Relaxed structures from a DFT study of interstitial H in amorphous In-Ga oxide (In:Ga = 1:5)

They can include metastable forms and reference structures, such as a clean host or a free molecule. Learned potentials proposed many of the starting structures, and made any amorphous part.

A periodic cell (Ga60HIn12O108, charge +1), relaxed in HSE06:
181
Lattice="13.0567 0 0 0 13.0567 0 0 0 13.0567" pbc="T T T"
O 5.192 10.669 0.021
Ga 11.375 1.127 0.059
O 12.386 10.331 0.144
H 11.688 10.997 0.186
O 12.571 2.512 0.269
Ga 9.594 5.303 0.413
In 1.138 11.635 0.446
O 1.769 0.568 0.604
O 6.056 5.539 0.587
In 7.155 10.41 0.58
Ga 6.331 1.322 0.796
O 4.597 0.469 0.877
Ga 12.178 4.194 0.882
O 9.838 8.633 0.926
O 12.891 7.505 0.983
Ga 2.327 4.08 1.179
O 3.309 5.58 1.226
Ga 2.983 8.749 1.542
O 10.785 0.316 1.583
O 0.652 4.851 1.583
Ga 9.559 11.933 1.566
Ga 3.071 1.117 1.745
O 8.609 6.189 1.827
O 4.54 7.829 1.845
O 2.212 10.358 1.766
O 10.656 4.473 1.869
In 11.539 9.083 2.014
O 7.833 11.987 2.134
O 7.285 9.074 2.216
O 3.063 2.834 2.299
Ga 6.791 5.54 2.27
Ga 8.756 7.958 2.304
Ga 0.56 6.599 2.41
O 6.719 1.554 2.549
O 10.748 10.978 2.547
O 0.275 11.847 2.532
O 2.087 7.599 2.702
O 7.678 4.042 2.936
Ga 3.457 6.346 2.928
Ga 5.785 8.381 3.079
Ga 11.753 12.609 3.107
Ga 1.103 10.372 3.266
O 2.67 0.367 3.427
O 5.2 4.631 3.361
O 12.985 8.945 3.458
Ga 7.113 12.995 3.453
In 9.58 4.427 3.589
O 6.619 6.816 3.626
O 10.082 8.144 3.561
O 12.649 1.277 3.67
Ga 6.318 3.046 3.737
O 2.368 4.988 3.702
O 5.484 12.221 3.732
O 12.99 6.219 4.092
O 4.759 9.475 4.098
Ga 3.476 3.541 4.186
Ga 4.263 0.381 4.38
Ga 1.271 1.159 4.407
O 4.756 2.124 4.398
O 9.771 2.594 4.627
O 4.069 7.037 4.562
O 2.167 10.273 4.685
O 10.778 12.923 4.671
Ga 0.878 4.571 4.822
O 1.836 2.821 4.931
Ga 11.444 1.885 4.954
O 12.188 3.817 5.036
Ga 5.378 5.767 4.959
O 7.717 0.556 5.072
Ga 12.963 7.8 5.125
Ga 3.222 8.677 5.178
Ga 5.101 10.902 5.184
Ga 10.024 8.768 5.269
O 6.926 3.263 5.536
O 9.637 5.373 5.456
O 9.194 10.357 5.624
Ga 8.39 2.161 5.764
O 4.364 4.376 5.769
O 11.775 9.109 5.792
O 1.038 0.082 5.915
O 1.615 7.852 5.854
O 4.149 12.46 5.893
O 6.718 10.926 6.032
Ga 10.036 11.962 6.024
Ga 11.331 4.953 6.262
O 6.495 6.248 6.354
In 2.268 11.468 6.417
O 8.812 7.937 6.479
O 3.869 9.92 6.466
O 1.606 4.963 6.56
Ga 8.338 6.109 6.597
O 12.095 6.607 6.622
O 11.547 1.42 6.763
Ga 5.29 3.076 6.753
Ga 7.818 9.609 6.888
In 6.872 12.789 6.902
Ga 2.077 6.657 7.183
O 3.612 2.329 7.298
O 8.898 12.747 7.313
Ga 0.133 0.764 7.37
Ga 12.145 10.039 7.377
O 6.06 1.493 7.532
Ga 2.26 3.507 7.493
O 3.767 7.153 7.472
O 11.103 11.522 7.513
O 8.897 2.424 7.561
O 6.241 8.889 7.627
O 0.851 10.364 7.576
Ga 5.552 7.199 7.65
O 0.815 2.435 7.878
O 11.305 4.175 7.871
Ga 10.727 2.5 8.101
O 8.367 5.113 8.165
O 2.955 12.172 8.339
O 5.897 3.974 8.366
Ga 12.151 7.002 8.445
In 4.588 10.074 8.375
In 4.236 0.722 8.504
O 8.802 10.15 8.461
O 5.637 11.989 8.465
Ga 7.634 3.338 8.603
O 11.456 8.757 8.578
O 0.938 6.706 8.715
Ga 9.488 11.857 8.813
O 0.305 12.909 8.923
O 2.52 4.229 9.296
O 5.853 6.82 9.415
Ga 9.755 8.873 9.373
In 1.545 11.121 9.441
O 11.638 1.79 9.597
Ga 0.232 2.642 9.599
O 10.964 6.39 9.71
O 3.049 9.709 9.735
Ga 5.527 5.066 9.817
O 8.298 7.847 9.833
Ga 1.444 5.544 10.069
In 8.8 5.855 10.064
Ga 6.323 11.649 10.147
O 7.994 12.268 10.119
O 4.476 2.022 10.207
O 7.606 2.286 10.239
O 5.762 9.912 10.243
O 0.004 4.344 10.311
O 10.41 12.31 10.337
Ga 12.145 12.866 10.293
O 9.867 3.935 10.35
O 12.93 11.056 10.623
O 1.56 1.937 10.659
Ga 11.397 4.917 10.729
Ga 6.58 8.245 10.672
O 7.073 4.864 10.823
Ga 3.167 3.195 10.854
Ga 6.063 1.544 11.134
O 10.352 9.28 11.101
O 5.233 12.805 11.096
O 4.363 4.693 11.185
O 0.019 8.109 11.15
Ga 12.149 9.596 11.323
Ga 8.982 2.785 11.449
In 3.876 9.537 11.614
O 1.925 6.066 11.736
O 5.069 7.838 11.723
Ga 8.897 12.759 11.653
O 12.676 0.273 12.08
O 9.867 1.301 12.084
O 9.182 6.494 12.09
O 2.742 11.43 12.115
O 7.575 8.985 12.163
Ga 9.263 8.31 12.263
Ga 1.051 1.751 12.425
O 7.288 0.588 12.461
Ga 6.737 4.303 12.538
Ga 0.954 7.452 12.508
O 2.366 3.152 12.649
O 11.326 5.04 12.561
In 4.144 6.287 12.589
Ga 4.335 12.232 12.63
O 5.84 2.688 12.678
O 8.515 3.812 12.938
O 2.574 8.363 12.858
O 9.044 11.418 12.932

A periodic cell (Ga60HIn12O108, charge -1), relaxed in r2SCAN:
181
Lattice="13.0567 0 0 0 13.0567 0 0 0 13.0567" pbc="T T T"
Ga 11.354 1.111 0.079
O 12.457 10.263 0.176
O 12.568 2.506 0.274
Ga 9.587 5.318 0.371
In 0.964 11.619 0.353
In 7.079 10.447 0.474
O 1.779 0.524 0.599
O 6.052 5.484 0.586
Ga 12.19 4.211 0.844
O 9.855 8.592 0.842
O 4.575 0.337 0.89
Ga 6.446 0.929 0.912
O 12.858 7.445 0.888
Ga 2.312 4.06 1.234
O 3.317 5.551 1.248
Ga 2.972 8.817 1.512
O 10.689 0.408 1.622
O 0.645 4.85 1.605
Ga 9.34 12.069 1.63
O 2.208 10.433 1.735
O 7.374 12.233 1.655
Ga 3.081 1.055 1.759
O 10.667 4.506 1.83
O 8.599 6.21 1.795
O 4.524 7.854 1.803
In 11.535 9.313 1.846
Ga 8.785 7.998 2.236
O 7.302 9.135 2.179
O 3.051 2.784 2.33
Ga 6.809 5.539 2.257
Ga 0.504 6.672 2.37
O 0.187 11.868 2.545
O 6.722 1.537 2.629
O 10.555 11.063 2.599
O 2.069 7.644 2.673
Ga 3.419 6.382 2.913
O 7.694 4.059 2.962
Ga 5.796 8.418 3.013
Ga 11.661 12.636 3.094
Ga 1.067 10.4 3.221
O 5.188 4.6 3.391
O 12.948 8.954 3.361
O 2.719 0.349 3.476
O 10.102 8.217 3.485
H 8.873 12.642 3.454
Ga 7.313 12.991 3.517
In 9.621 4.449 3.567
O 6.58 6.833 3.581
O 12.667 1.345 3.661
O 2.364 4.987 3.688
Ga 6.345 3.029 3.754
O 5.621 12.246 3.809
O 4.757 9.509 4.041
O 12.994 6.248 4.068
Ga 3.489 3.555 4.189
Ga 4.355 0.4 4.395
Ga 1.283 1.171 4.409
O 4.771 2.16 4.508
O 4.034 7.057 4.55
O 9.769 2.631 4.676
O 2.133 10.303 4.655
Ga 0.871 4.599 4.808
O 10.891 13 4.762
Ga 5.364 5.791 4.933
Ga 11.463 1.914 4.99
O 1.857 2.833 4.984
O 12.184 3.853 5.03
Ga 12.943 7.84 5.085
Ga 3.197 8.718 5.107
Ga 10.039 8.916 5.149
O 7.506 0.769 5.236
Ga 5.133 10.914 5.166
O 9.678 5.46 5.379
O 6.903 3.39 5.58
O 9.219 10.482 5.591
O 11.795 9.194 5.734
Ga 8.382 2.283 5.833
O 4.303 4.447 5.813
O 1.612 7.879 5.824
O 1.023 0.099 5.927
O 4.184 12.482 5.921
O 6.727 10.916 6.061
Ga 10.08 12.036 6.064
Ga 11.313 5.005 6.254
O 6.491 6.305 6.292
O 8.791 8.049 6.3
O 3.874 9.927 6.417
In 2.271 11.492 6.415
Ga 8.366 6.231 6.512
O 1.599 4.985 6.552
O 12.112 6.654 6.59
Ga 5.297 3.159 6.735
O 11.524 1.5 6.829
Ga 7.835 9.616 6.868
In 6.871 12.794 6.937
Ga 2.095 6.683 7.155
O 3.686 2.321 7.324
Ga 0.1 0.778 7.381
Ga 2.298 3.507 7.435
Ga 12.159 10.056 7.365
O 8.907 12.778 7.351
O 3.777 7.168 7.533
O 11.142 11.562 7.548
O 8.885 2.481 7.641
O 6.26 8.87 7.644
O 0.867 10.375 7.58
O 6.176 1.571 7.715
Ga 5.577 7.166 7.653
O 0.875 2.424 7.876
O 11.383 4.233 7.873
O 8.515 5.323 8.028
Ga 10.704 2.606 8.2
In 4.58 10.041 8.341
O 5.951 4.016 8.364
Ga 12.165 7.006 8.431
O 8.848 10.117 8.42
O 2.955 12.151 8.367
O 11.458 8.747 8.509
O 5.618 12.018 8.467
In 4.207 0.716 8.601
Ga 7.34 2.799 8.639
O 0.956 6.719 8.689
Ga 9.494 11.826 8.819
O 0.327 12.943 8.942
O 2.554 4.222 9.276
O 5.927 6.765 9.411
Ga 9.8 8.845 9.367
In 1.536 11.105 9.495
O 11.67 1.823 9.633
Ga 0.281 2.638 9.596
O 10.981 6.415 9.711
O 3.017 9.63 9.668
Ga 5.57 5.025 9.866
O 8.32 7.862 9.858
Ga 1.465 5.546 10.03
In 8.746 5.804 9.968
O 7.991 12.151 10.113
O 5.735 9.893 10.214
Ga 6.287 11.638 10.162
O 4.511 2.05 10.258
O 7.575 2.123 10.342
O 9.881 3.878 10.274
O 0.027 4.344 10.298
O 10.395 12.357 10.325
Ga 12.147 12.862 10.301
Ga 6.584 8.229 10.638
O 12.871 11.069 10.603
O 1.603 1.93 10.673
Ga 11.394 4.91 10.676
Ga 3.162 3.21 10.883
O 7.089 4.742 10.874
O 0.043 8.187 11.08
O 10.36 9.292 11.084
O 5.106 12.748 11.072
O 4.384 4.66 11.23
Ga 6.008 1.455 11.285
Ga 8.996 2.78 11.438
Ga 12.141 9.652 11.495
In 3.829 9.477 11.554
Ga 8.914 12.697 11.648
O 1.937 6.068 11.7
O 5.065 7.794 11.668
O 9.151 6.466 12.025
O 2.605 11.406 11.988
O 12.684 0.281 12.092
O 9.846 1.283 12.093
O 7.542 8.978 12.137
Ga 9.245 8.295 12.192
O 7.249 0.418 12.368
Ga 1.053 1.741 12.447
Ga 0.929 7.465 12.445
O 11.315 5.015 12.509
Ga 6.718 4.165 12.604
In 4.138 6.287 12.613
Ga 4.181 12.161 12.611
O 2.356 3.155 12.681
O 5.902 2.521 12.849
O 2.58 8.324 12.848
O 8.546 3.782 12.949
O 5.043 10.58 13.027
O 9.098 11.4 12.958

A periodic cell (Ga60HIn12O108, charge -1), relaxed in HSE06:
181
Lattice="13.0567 0 0 0 13.0567 0 0 0 13.0567" pbc="T T T"
Ga 11.346 1.111 0.072
O 12.483 10.272 0.18
O 12.558 2.499 0.289
Ga 9.584 5.316 0.375
In 0.999 11.604 0.391
In 7.096 10.437 0.48
O 1.767 0.526 0.599
O 6.045 5.476 0.587
O 9.869 8.594 0.839
O 4.58 0.345 0.901
Ga 6.454 0.933 0.918
Ga 12.179 4.197 0.866
O 12.869 7.443 0.885
Ga 2.313 4.071 1.222
O 3.312 5.568 1.231
Ga 2.954 8.805 1.511
O 10.689 0.401 1.614
O 0.641 4.843 1.602
Ga 9.343 12.07 1.615
Ga 3.075 1.069 1.745
O 7.386 12.229 1.653
O 10.656 4.509 1.847
O 8.585 6.221 1.778
O 4.509 7.869 1.824
In 11.541 9.323 1.84
O 2.211 10.422 1.764
Ga 8.79 8.001 2.223
O 7.3 9.126 2.174
O 3.05 2.794 2.309
Ga 6.807 5.544 2.254
Ga 0.499 6.656 2.362
O 6.743 1.538 2.631
O 10.557 11.065 2.579
O 0.186 11.856 2.564
O 2.053 7.632 2.66
Ga 3.411 6.389 2.908
O 7.689 4.071 2.971
Ga 5.793 8.424 3.017
Ga 11.656 12.63 3.091
Ga 1.066 10.391 3.242
O 5.191 4.597 3.385
O 12.938 8.96 3.361
O 2.72 0.363 3.459
O 10.09 8.229 3.479
H 8.88 12.629 3.464
Ga 7.322 12.991 3.519
In 9.61 4.427 3.573
O 6.561 6.832 3.574
O 12.663 1.333 3.665
Ga 6.338 3.031 3.749
O 2.369 4.986 3.679
O 5.636 12.245 3.817
O 13.002 6.245 4.065
O 4.782 9.5 4.083
Ga 3.492 3.554 4.176
Ga 4.356 0.392 4.373
Ga 1.284 1.17 4.398
O 4.765 2.152 4.475
O 4.023 7.06 4.546
O 9.77 2.628 4.687
O 2.138 10.294 4.669
Ga 0.882 4.59 4.806
O 10.885 12.988 4.76
Ga 5.358 5.798 4.921
Ga 11.464 1.907 4.984
O 1.858 2.833 4.954
O 12.193 3.85 5.026
Ga 12.947 7.831 5.08
Ga 3.207 8.721 5.133
Ga 10.03 8.917 5.141
Ga 5.141 10.921 5.178
O 7.519 0.745 5.252
O 9.674 5.454 5.367
O 6.895 3.362 5.577
O 9.208 10.477 5.589
O 11.786 9.171 5.732
Ga 8.377 2.266 5.833
O 4.317 4.442 5.795
O 1.612 7.876 5.829
O 1.033 0.11 5.921
O 4.171 12.473 5.892
O 6.715 10.919 6.104
Ga 10.069 12.029 6.061
Ga 11.313 5.002 6.236
O 6.488 6.295 6.285
O 8.783 8.05 6.284
O 3.869 9.938 6.441
In 2.275 11.502 6.409
O 1.62 4.978 6.547
Ga 8.366 6.234 6.502
O 12.118 6.64 6.586
Ga 5.302 3.174 6.737
O 11.54 1.498 6.815
Ga 7.839 9.609 6.873
In 6.875 12.791 6.956
Ga 2.096 6.679 7.153
O 3.694 2.345 7.332
Ga 0.116 0.789 7.375
Ga 12.151 10.043 7.355
O 8.904 12.764 7.357
Ga 2.298 3.514 7.46
O 3.781 7.161 7.525
O 11.123 11.536 7.537
O 8.88 2.475 7.639
O 6.263 8.854 7.64
O 0.854 10.392 7.562
O 6.169 1.559 7.718
Ga 5.581 7.152 7.653
O 11.359 4.228 7.849
O 0.876 2.431 7.886
O 8.512 5.362 8.032
Ga 10.709 2.596 8.173
In 4.612 10.026 8.341
O 2.903 12.227 8.342
O 5.964 4.003 8.372
Ga 12.163 6.992 8.422
O 8.854 10.101 8.426
O 11.455 8.732 8.498
O 5.589 12.024 8.477
In 4.196 0.732 8.595
Ga 7.337 2.771 8.639
O 0.954 6.708 8.683
Ga 9.495 11.812 8.818
O 0.293 12.946 8.932
O 2.542 4.222 9.289
O 5.922 6.763 9.414
Ga 9.81 8.837 9.377
In 1.524 11.125 9.453
O 11.655 1.837 9.616
Ga 0.262 2.646 9.6
O 10.99 6.408 9.711
O 3.046 9.711 9.674
Ga 5.588 5.022 9.868
O 8.33 7.859 9.885
Ga 1.454 5.547 10.034
In 8.752 5.805 9.97
O 7.984 12.152 10.109
O 5.755 9.891 10.211
Ga 6.279 11.643 10.163
O 4.494 2.032 10.268
O 7.564 2.133 10.35
O 9.873 3.899 10.302
O 0.013 4.355 10.294
O 10.39 12.354 10.318
Ga 12.139 12.859 10.304
O 12.891 11.077 10.6
O 1.579 1.944 10.679
Ga 11.387 4.919 10.7
Ga 6.588 8.23 10.654
Ga 3.154 3.205 10.884
O 7.094 4.755 10.887
O 0.052 8.2 11.088
O 10.38 9.286 11.087
O 5.125 12.75 11.097
O 4.385 4.658 11.215
Ga 6.003 1.457 11.294
Ga 8.99 2.785 11.443
Ga 12.16 9.666 11.497
In 3.831 9.491 11.56
Ga 8.906 12.703 11.64
O 1.942 6.084 11.69
O 5.049 7.799 11.664
O 9.179 6.463 12.023
O 2.635 11.399 12.049
O 12.668 0.303 12.077
O 9.843 1.286 12.085
Ga 9.258 8.289 12.188
O 7.551 8.959 12.156
O 7.26 0.441 12.376
Ga 1.038 1.739 12.448
Ga 0.935 7.474 12.446
O 11.315 5.003 12.53
Ga 6.72 4.165 12.609
In 4.141 6.275 12.593
Ga 4.211 12.156 12.634
O 2.346 3.156 12.675
O 2.575 8.348 12.841
O 5.904 2.524 12.85
O 9.085 11.407 12.948
O 8.543 3.783 12.954
O 5.082 10.579 13.015

A periodic cell (Ga60HIn12O108, charge -1), relaxed in r2SCAN:
181
Lattice="13.0567 0 0 0 13.0567 0 0 0 13.0567" pbc="T T T"
O 5.16 10.632 0.148
Ga 11.471 1.075 0.165
O 12.508 10.253 0.189
H 7.27 0.267 0.388
O 12.688 2.445 0.392
Ga 9.606 5.255 0.357
In 1.062 11.565 0.407
O 5.988 5.396 0.61
In 7.163 10.397 0.626
O 1.746 0.494 0.667
Ga 6.247 1.284 0.89
Ga 12.181 4.135 0.855
O 12.792 7.421 0.907
O 9.819 8.731 0.917
O 4.513 0.465 0.979
Ga 2.307 4.026 1.213
O 3.297 5.527 1.23
Ga 2.948 8.786 1.529
O 0.636 4.826 1.567
Ga 9.576 11.946 1.63
O 10.818 0.323 1.695
O 10.656 4.458 1.835
O 8.615 6.179 1.777
O 2.273 10.429 1.809
Ga 2.994 1.036 1.86
O 4.499 7.864 1.862
In 11.632 9.227 1.858
Ga 6.818 5.502 2.218
O 7.281 9.014 2.238
Ga 8.804 7.958 2.277
O 2.996 2.78 2.376
Ga 0.476 6.583 2.352
O 7.899 11.876 2.373
O 2.004 7.583 2.603
O 6.569 1.554 2.693
O 10.735 10.977 2.659
O 0.311 11.875 2.653
O 7.684 4.024 2.942
Ga 3.373 6.369 2.887
Ga 5.774 8.343 3.109
Ga 11.764 12.583 3.183
Ga 1.165 10.393 3.322
O 5.138 4.542 3.387
O 12.995 8.986 3.423
O 10.119 8.089 3.538
Ga 7.096 12.989 3.536
O 2.67 0.355 3.58
In 9.592 4.478 3.575
O 6.584 6.732 3.596
O 12.652 1.31 3.733
O 2.298 4.989 3.684
Ga 6.302 3.064 3.786
O 5.439 12.228 3.849
O 12.921 6.229 4.054
Ga 3.446 3.575 4.2
O 4.927 9.384 4.329
Ga 4.27 0.432 4.528
Ga 1.251 1.18 4.499
O 4.034 7.015 4.477
O 4.736 2.176 4.616
O 9.749 2.626 4.621
O 2.27 10.267 4.721
O 10.765 12.978 4.724
Ga 0.82 4.602 4.81
Ga 5.341 5.764 4.919
Ga 11.407 1.891 4.994
O 1.813 2.854 5.023
O 12.141 3.841 5.047
Ga 12.919 7.848 5.037
O 7.683 0.623 5.155
Ga 10.001 8.837 5.181
Ga 5.131 10.93 5.292
Ga 3.319 8.604 5.379
O 9.601 5.384 5.467
O 9.171 10.424 5.548
O 6.919 3.375 5.575
Ga 8.377 2.243 5.774
O 4.253 4.458 5.797
O 1.545 7.88 5.805
O 11.745 9.135 5.762
O 1.008 0.072 5.984
Ga 10.026 11.987 6.055
O 4.199 12.583 6.096
O 6.738 11.043 6.152
Ga 11.291 4.978 6.285
O 6.437 6.341 6.301
O 8.756 7.984 6.353
Ga 8.282 6.182 6.549
In 2.257 11.464 6.461
O 1.54 4.996 6.559
O 12.088 6.614 6.626
O 3.898 10.031 6.552
Ga 5.204 3.122 6.707
O 11.477 1.457 6.824
Ga 7.816 9.633 6.853
In 6.904 12.901 7.029
Ga 2.001 6.698 7.135
O 3.706 7.385 7.093
O 3.575 2.314 7.285
Ga 0.047 0.752 7.412
Ga 2.224 3.509 7.426
Ga 12.131 10.002 7.375
O 8.926 12.747 7.41
O 11.159 11.54 7.503
O 6.114 1.662 7.631
O 8.842 2.48 7.59
Ga 5.478 7.296 7.577
O 6.239 8.957 7.636
O 0.845 10.314 7.587
O 0.8 2.428 7.862
O 11.293 4.198 7.899
O 8.295 5.212 8.132
Ga 10.661 2.547 8.198
O 5.744 4.222 8.215
O 8.963 10.037 8.305
In 4.195 0.691 8.441
Ga 7.463 3.464 8.433
O 3.012 12.043 8.434
Ga 12.151 6.986 8.459
In 4.604 10.184 8.477
O 11.46 8.72 8.573
O 0.962 6.728 8.717
O 5.712 12.127 8.654
Ga 9.534 11.73 8.827
O 0.369 12.905 8.944
O 2.528 4.222 9.268
O 5.514 6.946 9.352
Ga 9.762 8.811 9.402
In 1.526 11.01 9.488
O 11.677 1.802 9.619
Ga 0.271 2.639 9.597
O 10.945 6.339 9.699
O 3.02 9.583 9.745
Ga 5.544 5.151 9.804
O 8.254 7.826 9.818
Ga 1.462 5.539 10.059
In 8.783 5.814 10.094
O 4.407 1.883 10.204
O 7.136 3.199 10.246
O 9.816 3.811 10.262
O 0.019 4.345 10.285
O 5.714 9.903 10.325
Ga 6.413 11.623 10.313
O 8.184 11.612 10.262
O 10.472 12.403 10.266
Ga 12.224 12.868 10.328
O 12.897 11.043 10.63
O 1.587 1.929 10.666
Ga 11.359 4.805 10.652
Ga 6.533 8.13 10.724
Ga 3.177 3.155 10.831
O 7.898 1.064 11.024
Ga 6.106 1.673 10.977
O 6.895 5.619 11.041
O 13.029 8.117 11.103
O 10.344 9.311 11.108
O 4.428 4.584 11.186
Ga 8.91 2.622 11.397
O 5.542 12.831 11.412
Ga 12.146 9.632 11.507
Ga 9.062 12.732 11.53
In 3.864 9.535 11.644
O 1.952 6.076 11.721
O 5.03 7.823 11.811
O 12.761 0.263 12.099
O 9.348 6.517 12.074
O 2.778 11.455 12.083
O 9.998 1.291 12.226
O 7.539 8.924 12.207
Ga 9.259 8.329 12.265
Ga 6.716 4.316 12.387
Ga 1.111 1.699 12.455
O 11.307 4.852 12.486
Ga 0.917 7.467 12.467
O 5.961 2.588 12.65
In 4.159 6.205 12.59
O 2.415 3.109 12.672
Ga 4.349 12.22 12.724
O 8.49 3.845 12.794
O 2.487 8.425 12.856
O 8.928 11.563 13.001

A periodic cell (Ga60HIn12O108, charge -1), relaxed in HSE06:
181
Lattice="13.0567 0 0 0 13.0567 0 0 0 13.0567" pbc="T T T"
O 5.2 10.659 0.107
Ga 11.5 1.05 0.197
O 12.55 10.268 0.185
H 7.274 0.272 0.375
O 12.688 2.435 0.433
Ga 9.626 5.294 0.395
In 1.121 11.544 0.437
In 7.177 10.394 0.607
O 1.74 0.493 0.66
O 5.976 5.393 0.65
Ga 6.259 1.3 0.883
Ga 12.179 4.12 0.897
O 12.807 7.434 0.911
O 9.835 8.741 0.918
O 4.524 0.493 0.961
Ga 2.312 4.052 1.204
O 3.292 5.558 1.204
Ga 2.944 8.782 1.523
O 0.637 4.833 1.566
Ga 9.576 11.943 1.6
O 10.819 0.309 1.708
Ga 2.998 1.062 1.828
O 8.593 6.215 1.758
In 11.652 9.234 1.838
O 2.289 10.424 1.843
O 10.669 4.504 1.882
O 4.494 7.879 1.873
Ga 6.821 5.522 2.248
O 7.278 9.034 2.228
O 3.017 2.799 2.343
Ga 8.803 7.981 2.274
O 7.908 11.88 2.344
Ga 0.479 6.585 2.355
O 2.004 7.583 2.594
O 10.732 10.967 2.622
O 6.606 1.562 2.682
O 0.306 11.85 2.673
Ga 3.378 6.379 2.878
O 7.699 4.047 2.963
Ga 5.774 8.365 3.103
Ga 11.756 12.553 3.187
Ga 1.162 10.372 3.336
O 5.168 4.552 3.376
O 12.984 8.973 3.422
O 2.671 0.37 3.538
Ga 7.109 12.983 3.514
In 9.6 4.438 3.606
O 6.572 6.761 3.602
O 10.09 8.094 3.551
O 12.643 1.287 3.732
O 2.31 4.991 3.664
Ga 6.306 3.065 3.775
O 5.463 12.222 3.83
O 12.941 6.226 4.059
Ga 3.446 3.568 4.179
O 4.907 9.387 4.322
Ga 4.271 0.413 4.482
Ga 1.252 1.171 4.472
O 4.021 7.012 4.485
O 4.729 2.158 4.574
O 9.753 2.595 4.634
O 2.251 10.244 4.74
O 10.775 12.943 4.735
Ga 0.834 4.59 4.803
Ga 5.333 5.767 4.916
Ga 11.413 1.869 4.988
O 1.803 2.85 4.962
O 12.145 3.836 5.046
Ga 12.926 7.838 5.044
O 7.703 0.561 5.149
Ga 9.991 8.831 5.191
Ga 5.114 10.923 5.281
Ga 3.317 8.594 5.391
O 9.603 5.373 5.47
O 6.922 3.309 5.562
O 9.15 10.405 5.573
Ga 8.37 2.181 5.765
O 4.263 4.431 5.753
O 1.547 7.87 5.825
O 11.739 9.114 5.767
O 1.022 0.086 5.973
O 4.166 12.528 6.02
Ga 10.002 11.97 6.056
O 6.703 10.992 6.183
Ga 11.296 4.968 6.283
O 6.45 6.323 6.288
O 8.765 7.977 6.377
In 2.255 11.461 6.45
Ga 8.289 6.183 6.545
O 1.559 4.981 6.553
O 12.092 6.597 6.633
O 3.884 10.008 6.565
Ga 5.19 3.089 6.678
O 11.493 1.443 6.812
Ga 7.8 9.598 6.885
In 6.883 12.85 7.026
Ga 2.006 6.681 7.142
O 3.716 7.343 7.129
O 3.551 2.321 7.283
Ga 0.079 0.772 7.401
Ga 12.117 9.995 7.373
O 8.905 12.743 7.4
Ga 2.219 3.52 7.471
O 11.114 11.507 7.509
O 6.036 1.574 7.575
O 8.826 2.468 7.579
Ga 5.486 7.207 7.618
O 0.822 10.339 7.578
O 6.231 8.886 7.656
O 0.78 2.451 7.877
O 11.251 4.183 7.888
O 5.764 4.23 8.106
O 8.318 5.239 8.146
Ga 10.662 2.521 8.162
In 4.181 0.7 8.442
Ga 7.488 3.516 8.373
O 8.919 10.042 8.352
O 2.947 12.118 8.389
Ga 12.145 6.979 8.457
In 4.63 10.126 8.461
O 11.446 8.709 8.563
O 5.656 12.078 8.64
O 0.954 6.714 8.716
Ga 9.52 11.742 8.823
O 0.326 12.926 8.94
O 2.503 4.221 9.289
O 5.603 6.821 9.376
Ga 9.768 8.819 9.415
In 1.519 11.047 9.453
O 11.635 1.831 9.622
Ga 0.233 2.652 9.609
O 10.948 6.335 9.701
O 3.038 9.663 9.747
Ga 5.656 4.995 9.835
O 8.276 7.827 9.855
O 6.953 3.305 10.15
Ga 1.449 5.546 10.073
In 8.784 5.829 10.121
O 4.381 1.872 10.213
O 8.139 11.743 10.223
O 9.785 3.858 10.33
O -0.001 4.361 10.294
O 5.731 9.88 10.325
Ga 6.376 11.616 10.296
O 10.452 12.419 10.267
Ga 12.205 12.867 10.333
O 12.905 11.055 10.613
O 1.552 1.949 10.674
Ga 11.351 4.835 10.693
Ga 6.531 8.086 10.741
Ga 3.159 3.152 10.834
O 7.935 1.221 11.017
Ga 6.108 1.736 10.959
O 6.935 5.627 11.13
O 13.021 8.127 11.114
O 10.357 9.326 11.115
O 4.423 4.565 11.174
O 5.579 12.87 11.397
Ga 9.021 2.654 11.51
Ga 12.163 9.652 11.505
Ga 9.031 12.794 11.509
In 3.871 9.552 11.642
O 1.959 6.107 11.717
O 4.999 7.82 11.797
O 12.752 0.285 12.087
O 9.418 6.527 12.084
O 2.815 11.471 12.114
O 7.546 8.9 12.22
O 10.021 1.281 12.275
Ga 9.275 8.333 12.265
Ga 1.099 1.702 12.458
Ga 6.758 4.334 12.463
O 11.306 4.818 12.524
Ga 0.927 7.492 12.468
In 4.183 6.168 12.554
O 5.993 2.613 12.652
O 2.398 3.116 12.671
Ga 4.39 12.248 12.707
O 2.461 8.499 12.848
O 8.52 3.854 12.868
O 8.908 11.598 12.969
